Relaxed crystal structures

ZnSb2O4 (P42/mbc), relaxed in r2SCAN+rVV10:
{"group": "P4_2/mbc", "cell": {"a": 8.475, "c": 5.924}, "sites": [["Zn", "4d", 0, 0.5, 0.25], ["Sb", "8h", 0.1761, 0.1628, 0], ["O", "8g", 0.6793, 0.1793, 0.25], ["O", "8h", 0.0949, 0.6415, 0]]}

TaSb3O8 (P-1), relaxed in r2SCAN+rVV10:
{"group": "P-1", "cell": {"a": 6.523, "b": 4.888, "c": 5.439, "alpha": 90.04, "beta": 102.9, "gamma": 68.1}, "sites": [["Ta", "1d", 0.5, 0, 0], ["Sb", "1h", 0.5, 0.5, 0.5], ["Sb", "2i", -0.0001, 0.2924, 0.2485], ["O", "2i", 0.391, 0.8477, 0.6833], ["O", "2i", 0.6059, 0.2424, 0.8151], ["O", "2i", 0.189, 0.32, 0.9645], ["O", "2i", 0.8144, 0.5052, 0.5351]]}

LiScSb4O8 (P-4b2), relaxed in r2SCAN+rVV10:
{"group": "P-4b2", "cell": {"a": 8.546, "c": 5.912}, "sites": [["Sc", "2c", 0, 0.5, 0], ["Li", "2d", 0, 0.5, 0.5], ["Sb", "8i", 0.1764, 0.1647, 0.2552], ["O", "4g", 0.677, 0.177, 0], ["O", "4h", 0.6781, 0.1781, 0.5], ["O", "8i", 0.0983, 0.6424, 0.2455]]}

ZrSb4O8 (P-4b2), relaxed in r2SCAN+rVV10:
{"group": "P-4b2", "cell": {"a": 8.684, "c": 5.849}, "sites": [["Zr", "2c", 0, 0.5, 0], ["Sb", "8i", 0.1831, 0.1638, 0.2552], ["O", "4g", 0.6752, 0.1752, 0], ["O", "4h", 0.6842, 0.1842, 0.5], ["O", "8i", 0.0933, 0.6581, 0.2277]]}

Li2ZnZrSb8O16 (C222), relaxed in r2SCAN+rVV10:
{"group": "C222", "cell": {"a": 11.91, "b": 12.155, "c": 5.922}, "sites": [["Zr", "2a", 0, 0, 0], ["Zn", "2b", 0, 0.5, 0], ["Li", "2c", 0.5, 0, 0.5], ["Li", "2d", 0, 0, 0.5], ["Sb", "8l", 0.9234, 0.7364, 0.2557], ["Sb", "8l", 0.7545, 0.5832, 0.7457], ["O", "4g", 0, 0.1776, 0], ["O", "4e", 0.3242, 0, 0], ["O", "4h", 0, 0.1814, 0.5], ["O", "4f", 0.326, 0, 0.5], ["O", "8l", 0.1216, 0.0151, 0.2457], ["O", "8l", 0.0319, 0.3802, 0.7553]]}

Sb4O5Cl2 (P21/c), relaxed in r2SCAN+rVV10:
{"group": "P2_1/c", "cell": {"a": 6.246, "b": 5.135, "c": 13.42, "beta": 98.51}, "sites": [["Sb", "4e", 0.1875, 0.223, 0.0536], ["Sb", "4e", 0.7926, 0.1143, 0.1999], ["Cl", "4e", 0.5121, 0.7073, 0.115], ["O", "2c", 0, 0.5, 0], ["O", "4e", 0.0728, 0.3368, 0.2098], ["O", "4e", 0.9293, 0.9927, 0.0814]]}

Li3TaSb8O16 (C222), relaxed in r2SCAN+rVV10:
{"group": "C222", "cell": {"a": 11.581, "b": 12.071, "c": 5.927}, "sites": [["Ta", "2a", 0, 0, 0], ["Li", "2b", 0, 0.5, 0], ["Li", "2c", 0.5, 0, 0.5], ["Li", "2d", 0, 0, 0.5], ["Sb", "8l", 0.9247, 0.7379, 0.258], ["Sb", "8l", 0.7632, 0.5874, 0.7517], ["O", "4g", 0, 0.1711, 0], ["O", "4e", 0.3291, 0, 0], ["O", "4h", 0, 0.1751, 0.5], ["O", "4f", 0.3252, 0, 0.5], ["O", "8l", 0.1186, 0.0133, 0.2332], ["O", "8l", 0.041, 0.3741, 0.7499]]}

LiCrSb4O8 (P-4b2), relaxed in r2SCAN:
{"group": "P-4b2", "cell": {"a": 8.382, "c": 5.917}, "sites": [["Cr", "2c", 0, 0.5, 0], ["Li", "2d", 0, 0.5, 0.5], ["Sb", "8i", 0.172, 0.1637, 0.2501], ["O", "4g", 0.6705, 0.1705, 0], ["O", "4h", 0.6811, 0.1811, 0.5], ["O", "8i", 0.0986, 0.6355, 0.2351]]}

Li2ScZrSb8O15N (C2), relaxed in r2SCAN+rVV10:
{"group": "C2", "cell": {"a": 11.995, "b": 12.285, "c": 5.946, "beta": 90.52}, "sites": [["Zr", "2a", 0, 0.0061, 0], ["Sc", "2a", 0, 0.5016, 0], ["Li", "2b", 0, 0.5002, 0.5], ["Li", "2b", 0, -0.0097, 0.5], ["Sb", "4c", 0.9214, 0.7418, 0.2527], ["Sb", "4c", 0.0752, 0.2589, 0.2527], ["Sb", "4c", 0.7452, 0.5794, 0.7389], ["Sb", "4c", 0.245, 0.415, 0.7466], ["N", "2a", 0, 0.1759, 0], ["O", "2a", 0, 0.8214, 0], ["O", "4c", 0.3222, 0.0031, -0.0001], ["O", "2b", 0, 0.1793, 0.5], ["O", "2b", 0, 0.818, 0.5], ["O", "4c", 0.3236, -0.0007, 0.5002], ["O", "4c", 0.1213, 0.0069, 0.2502], ["O", "4c", 0.8793, 0.9769, 0.2447], ["O", "4c", 0.0265, 0.3847, 0.7559], ["O", "4c", 0.9755, 0.6207, 0.7556]]}

LiAlSb4O8 (P-4b2), relaxed in r2SCAN:
{"group": "P-4b2", "cell": {"a": 8.292, "c": 5.895}, "sites": [["Al", "2c", 0, 0.5, 0], ["Li", "2d", 0, 0.5, 0.5], ["Sb", "8i", 0.1733, 0.1611, 0.2472], ["O", "4g", 0.6693, 0.1693, 0], ["O", "4h", 0.6839, 0.1839, 0.5], ["O", "8i", 0.0952, 0.6307, 0.227]]}

Li5Sc2TaSb16O32 (C222), relaxed in r2SCAN+rVV10:
{"group": "C222", "cell": {"a": 12.016, "b": 11.895, "c": 11.798}, "sites": [["Ta", "2a", 0, 0, 0], ["Li", "4i", 0, 0, 0.2664], ["Li", "2d", 0, 0, 0.5], ["Sc", "2b", 0, 0.5, 0], ["Sc", "2c", 0.5, 0, 0.5], ["Li", "4j", 0, 0.5, 0.258], ["Sb", "8l", 0.9221, 0.7402, 0.133], ["Sb", "8l", 0.9164, 0.7546, 0.6224], ["Sb", "8l", 0.7358, 0.5819, 0.3793], ["Sb", "8l", 0.7518, 0.5776, 0.8641], ["O", "4g", 0, 0.1718, 0], ["O", "4h", 0, 0.1703, 0.5], ["O", "8l", 0.0016, 0.1749, 0.2498], ["O", "4e", 0.3212, 0, 0], ["O", "4f", 0.3231, 0, 0.5], ["O", "8l", 0.3214, 0.0258, 0.2423], ["O", "8l", 0.1155, 0.0169, 0.1157], ["O", "8l", 0.1264, 0.0331, 0.631], ["O", "8l", 0.0145, 0.3769, 0.3758], ["O", "8l", 0.0319, 0.3787, 0.8789]]}

Li2ScZrSb8O15N (C2), relaxed in r2SCAN+rVV10:
{"group": "C2", "cell": {"a": 12.121, "b": 12.194, "c": 5.948, "beta": 90.16}, "sites": [["Sc", "2a", 0, 0.0017, 0], ["Zr", "2a", 0, 0.4999, 0], ["Li", "2b", 0, 0.4999, 0.5], ["Li", "2b", 0, 0.9963, 0.5], ["Sb", "4c", 0.9183, 0.7487, 0.254], ["Sb", "4c", 0.0783, 0.2492, 0.2504], ["Sb", "4c", 0.7374, 0.5771, 0.7423], ["Sb", "4c", 0.2542, 0.4188, 0.7408], ["N", "2a", 0, 0.1735, 0], ["O", "2a", 0, 0.821, 0], ["O", "4c", 0.3221, 0.0019, 0.0013], ["O", "2b", 0, 0.1745, 0.5], ["O", "2b", 0, 0.8203, 0.5], ["O", "4c", 0.3205, 0.0019, 0.5005], ["O", "4c", 0.1199, 0.014, 0.2509], ["O", "4c", 0.8793, 0.9699, 0.2442], ["O", "4c", 0.0168, 0.3838, 0.7543], ["O", "4c", 0.9831, 0.6211, 0.7558]]}
